Relaxed structures: Hf3P2Se2S

Hydrostatic pressure was applied to Hf3P2Se2S. The atoms and the lattice relaxed at each pressure.

Hf3P2Se2S (Amm2), at 1.5 GPa, relaxed in PBE (VASP):
{"group": "Amm2", "cell": {"a": 3.509, "b": 12.53, "c": 7.291}, "sites": [["Hf", "2b", 0.5, 0, 0.5845], ["Hf", "4e", 0.5, 0.1974, 0.2063], ["P", "4d", 0, 0.1676, 0.501], ["S", "2b", 0.5, 0, 0.2487], ["Se", "4e", 0.5, 0.1222, 0.8761]]}

Hf3P2Se2S (Amm2), at 3 GPa, relaxed in PBE (VASP):
{"group": "Amm2", "cell": {"a": 3.481, "b": 12.486, "c": 7.267}, "sites": [["Hf", "2b", 0.5, 0, 0.5844], ["Hf", "4e", 0.5, 0.1975, 0.2062], ["P", "4d", 0, 0.1678, 0.5012], ["S", "2b", 0.5, 0, 0.248], ["Se", "4e", 0.5, 0.1218, 0.8764]]}

Hf3P2Se2S (Amm2), at 4.5 GPa, relaxed in PBE (VASP):
{"group": "Amm2", "cell": {"a": 3.455, "b": 12.443, "c": 7.244}, "sites": [["Hf", "2b", 0.5, 0, 0.5844], ["Hf", "4e", 0.5, 0.1975, 0.206], ["P", "4d", 0, 0.168, 0.5014], ["S", "2b", 0.5, 0, 0.2474], ["Se", "4e", 0.5, 0.1214, 0.8766]]}

Hf3P2Se2S (Amm2), at 6 GPa, relaxed in PBE (VASP):
{"group": "Amm2", "cell": {"a": 3.43, "b": 12.405, "c": 7.222}, "sites": [["Hf", "2b", 0.5, 0, 0.5843], ["Hf", "4e", 0.5, 0.1976, 0.206], ["P", "4d", 0, 0.1681, 0.5016], ["S", "2b", 0.5, 0, 0.2467], ["Se", "4e", 0.5, 0.1211, 0.8769]]}
